Relaxed crystal structures

GeS (Pnma), relaxed in PBEsol:
{"group": "Pnma", "cell": {"a": 10.292, "b": 3.662, "c": 4.154}, "sites": [["Ge", "4c", 0.1192, 0.25, 0.1206], ["S", "4c", 0.8523, 0.25, 0.4948]]}

PbGeS2 (R-3m), relaxed in r2SCAN:
{"group": "R-3m", "cell": {"a": 4.009, "c": 19.877}, "sites": [["Ge", "3a", 0, 0, 0], ["Pb", "3b", 0, 0, 0.5], ["S", "6c", 0, 0, 0.259]]}

Pb3GeS4 (Pm-3m), relaxed in r2SCAN:
{"group": "Pm-3m", "cell": {"a": 5.864}, "sites": [["Ge", "1a", 0, 0, 0], ["Pb", "3c", 0, 0.5, 0.5], ["S", "3d", 0.5, 0, 0], ["S", "1b", 0.5, 0.5, 0.5]]}

GeS (R3m), relaxed in PBEsol:
{"group": "R3m", "cell": {"a": 3.76, "c": 9.477}, "sites": [["Ge", "3a", 0, 0, 0], ["S", "3a", 0, 0, 0.4757]]}

Li2PbGeS4 (P4122), relaxed in r2SCAN:
{"group": "P4_122", "cell": {"a": 7.523, "c": 10.912}, "sites": [["Ge", "4a", 0, 0.2507, 0], ["Li", "4a", 0, 0.7299, 0], ["Pb", "4b", 0.5, 0.7481, 0], ["Li", "4b", 0.5, 0.2457, 0], ["S", "8d", 0.221, -0.0082, 0.9718], ["S", "8d", 0.2244, 0.4688, 0.9885]]}

Li2PbGeS4 (Cmmm), relaxed in r2SCAN:
{"group": "Cmmm", "cell": {"a": 7.767, "b": 10.25, "c": 3.786}, "sites": [["Ge", "2a", 0, 0, 0], ["Pb", "2b", 0.5, 0, 0], ["Li", "4f", 0.25, 0.25, 0.5], ["S", "4h", 0.2211, 0, 0.5], ["S", "4i", 0, 0.2257, 0]]}

PbGeS3 (Pnma), relaxed in r2SCAN:
{"group": "Pnma", "cell": {"a": 8.67, "b": 3.657, "c": 13.932}, "sites": [["Ge", "4c", 0.1584, 0.25, 0.0496], ["Pb", "4c", 0.4932, 0.75, 0.1681], ["S", "4c", 0.9788, 0.75, 0.0988], ["S", "4c", 0.3238, 0.75, 0.9933], ["S", "4c", 0.2622, 0.25, 0.2036]]}
